Relaxed surfaces of ZrNi3Zn9 (C2/m)

Miller indices refer to the conventional cell with roughly a = 5.0 Å, b = 12.2 Å, c = 6.5 Å, beta = 111.8°. A slab's termination, or an adsorbate's site, needn't be the most stable one. Unless it was free, the lattice is the bulk crystal's, which may come from another functional.

A (001) slab (12 Ni, 36 Zn and 4 Zr atoms), relaxed in r2SCAN:
52
Lattice="4.9124 0 0 0 11.9692 0 0 0 26.994" pbc="T T F"
Zn 1.097 5.985 7.514
Ni 3.412 5.985 7.998
Zn 2.429 3.802 8.51
Zn 2.429 8.167 8.51
Zn 4.906 1.996 8.618
Zn 4.906 9.973 8.618
Zn 2.468 1.217 9.182
Zn 4.9 4.58 9.2
Zn 4.9 7.389 9.2
Zn 2.468 10.752 9.182
Ni 1.226 2.918 10.491
Ni 3.664 2.951 10.508
Zr 2.522 5.985 10.454
Ni 3.664 9.018 10.508
Ni 1.226 9.051 10.491
Zr 4.908 0 10.575
Zn 0.05 4.642 11.739
Zn 0.05 7.327 11.739
Zn 2.47 1.293 11.815
Zn 2.47 10.677 11.815
Zn 2.421 3.884 12.5
Zn 2.421 8.085 12.5
Zn 4.848 2.088 12.556
Zn 4.848 9.881 12.556
Ni 1.289 5.985 13.418
Zn 3.747 5.985 13.448
Zn 1.232 0 13.546
Ni 3.69 0 13.576
Zn 0.131 3.896 14.438
Zn 0.131 8.073 14.438
Zn 2.558 2.101 14.494
Zn 2.558 9.868 14.494
Zn 2.509 4.692 15.179
Zn 2.509 7.277 15.179
Zn 0.017 1.342 15.255
Zn 0.017 10.627 15.255
Zr 0.071 5.985 16.419
Zr 2.457 0 16.54
Ni 1.315 3.034 16.486
Ni 3.753 3.066 16.503
Ni 1.315 8.936 16.486
Ni 3.753 8.903 16.503
Zn 0.079 1.405 17.794
Zn 2.511 4.767 17.812
Zn 2.511 7.202 17.812
Zn 0.079 10.565 17.794
Zn 0.073 3.989 18.376
Zn 0.073 7.98 18.376
Zn 2.55 2.182 18.484
Zn 2.55 9.787 18.484
Ni 1.567 0 18.996
Zn 3.882 0 19.48

A (001) slab (6 Ni, 18 Zn and 2 Zr atoms), relaxed in r2SCAN with the first 10 atoms held:
26
Lattice="4.9124 0 0 -2.4562 5.9846 0 0 0 26.0158" pbc="T T F"
Zn 2.484 1.312 11.771
Zn 0.027 4.673 11.771
Zn -0.045 2.092 12.519
Zn 2.411 3.893 12.519
Zn 1.262 0 13.497
Ni 3.718 0 13.497
Zn 2.568 2.092 14.475
Zn 0.112 3.893 14.475
Zn 0.039 1.312 15.223
Zn 2.496 4.673 15.223
Zn 3.557 0 7.479
Ni 0.962 0 7.938
Zn -0.029 2.149 8.483
Zn 2.427 3.836 8.483
Zn 2.444 1.357 9.206
Zn -0.012 4.627 9.206
Zr 0.055 0 10.459
Ni 1.211 2.983 10.503
Ni 3.667 3.002 10.503
Zr 2.52 0 16.453
Ni -1.151 3.018 16.507
Ni 1.306 2.967 16.507
Zn 0.063 1.227 17.803
Zn 2.519 4.758 17.803
Zn 2.539 2.051 18.356
Zn 0.083 3.934 18.356

A (021) slab (9 Ni, 27 Zn and 3 Zr atoms), relaxed in r2SCAN with the first 13 atoms held:
39
Lattice="4.9124 0 0 0.0668 8.4723 0 0 0 26.4333" pbc="T T F"
Zn 4.867 2.908 11.736
Zr 0 0 11.79
Zn 2.484 1.827 11.76
Zn 0.112 5.565 11.843
Zn 2.496 6.645 11.819
Zn 2.568 4.292 13.118
Zn 2.551 8.447 13.617
Zn 1.262 2.122 13.908
Ni 3.718 2.122 13.908
Ni 1.295 6.359 13.908
Ni 3.751 6.359 13.908
Zn 0.039 4.27 14.198
Zn 4.934 8.425 14.697
Zn 4.942 5.832 7.383
Zn 0.029 2.561 7.478
Zn 2.386 7.088 7.522
Zn 2.454 1.305 7.619
Zr 2.487 4.203 7.797
Zn 0.055 0.072 8.783
Zn 4.941 4.228 9.491
Ni 3.688 2.149 9.61
Zn 3.745 6.388 9.636
Ni 1.226 2.146 9.655
Ni 1.264 6.346 9.684
Zn 2.425 0.04 9.967
Zn 2.41 4.194 10.568
Zn 2.507 7.136 15.938
Zn 2.58 1.291 16.03
Zn 0.024 2.436 16.018
Zr 2.493 4.18 16.048
Zn 0.061 6.093 16.016
Ni 1.341 2.41 17.961
Ni 3.693 2.418 18.003
Zn 0.084 4.437 18.038
Ni 1.364 6.556 18.012
Zn 0.064 0.311 18.14
Zn 3.786 6.592 18.299
Zn 2.484 0.274 18.424
Zn 2.492 4.429 18.828

A (11-1) slab (9 Ni, 27 Zn and 3 Zr atoms), relaxed in r2SCAN with the first 13 atoms held:
39
Lattice="6.469 0 0 0.9579 6.4352 0 0 0 26.5216" pbc="T T F"
Zn 5.271 4.596 11.735
Zn 1.918 1.579 12.032
Zn 4.334 0.552 12.611
Ni 6.015 2.393 12.637
Ni 3.26 5.611 12.637
Zn 1.228 4.235 12.663
Zn 3.644 3.207 13.243
Zn 0.291 0.191 13.539
Zn 1.045 2.631 14.723
Zn 2.652 0.507 14.787
Zn 5.083 1.569 14.755
Ni 2.327 4.787 14.755
Zr 5.562 4.787 14.755
Zn 7.315 6.348 7.656
Zn 3.725 3.246 8.011
Zn 6.166 2.436 8.165
Zn 3.258 5.781 8.325
Ni 4.369 0.89 8.57
Ni 1.463 4.193 8.584
Zn 5.563 4.873 8.909
Zn 2.077 1.762 9.117
Ni 3.226 0.002 10.487
Zr 6.454 0.019 10.51
Zn 6.931 3.142 10.504
Zn 2.896 4.275 10.601
Zn 4.442 2.191 10.667
Zn 3.399 2.942 15.86
Zn 0.944 6.328 16.267
Zn 3.514 5.366 16.835
Ni 4.14 0.827 16.925
Zn 5.84 2.688 16.912
Ni 1.474 3.977 16.901
Zn 1.709 1.454 17.33
Zn 5.86 4.976 18.022
Zr 3.479 3.135 18.676
Zn 5.694 1.066 18.907
Ni 0.768 3.038 18.957
Zn 1.756 5.418 18.984
Zn 3.118 0.067 19.101

A (011) slab (12 Ni, 36 Zn and 4 Zr atoms), relaxed in r2SCAN with the first 21 atoms held:
52
Lattice="4.9124 0 0 -2.3893 13.3876 0 0 0 25.6374" pbc="T T F"
Zn 0.027 4.748 10.951
Zn 2.568 10.612 11.037
Zn 0.039 11.645 11.356
Zn 0.112 9.002 11.844
Zr 0 0 11.906
Zn -1.195 6.694 11.906
Ni 1.262 6.694 11.906
Zn 2.411 4.386 11.969
Zn 2.484 1.743 12.457
Zn -0.045 2.775 12.776
Zn 2.496 8.639 12.862
Ni -1.161 10.712 13.247
Ni 1.295 10.712 13.247
Zn 0.094 12.785 13.632
Zn 0.112 5.262 13.718
Zn 2.496 6.294 14.037
Zn 2.568 3.651 14.525
Zn 1.262 1.343 14.587
Ni 3.718 1.343 14.587
Zr 0.067 8.037 14.587
Zn 2.478 12.423 14.65
Zn 0.021 5.873 7.544
Ni -1.285 7.822 8.045
Ni 1.278 7.859 8.007
Zn 2.479 10.031 8.283
Zn 2.444 2.817 8.494
Zn -0.003 3.646 8.602
Zn -0.018 9.916 8.597
Zn 1.254 12.075 9.078
Zn 0.024 0.953 9.194
Zr 2.473 5.549 9.213
Ni -1.263 12.025 9.35
Zn 0.042 7.167 9.863
Zn 2.425 0.584 10.108
Zn 2.408 8.218 10.198
Ni 3.696 2.649 10.549
Ni 1.205 2.642 10.577
Zn 2.54 9.736 15.097
Zn 0.151 10.856 15.437
Zn 0.058 3.258 15.5
Ni 3.791 5.337 15.936
Ni 1.306 5.327 15.962
Zn 2.563 7.384 16.409
Zn 0.213 13.262 16.442
Zn 0.072 0.876 16.903
Ni -0.891 9.221 16.923
Zr 2.542 2.634 17.079
Zn -1.705 11.539 17.159
Zn 0.121 7.035 17.289
Zn 1.492 9.507 17.418
Zn 0.075 4.18 17.874
Zn 2.544 5.202 18.047
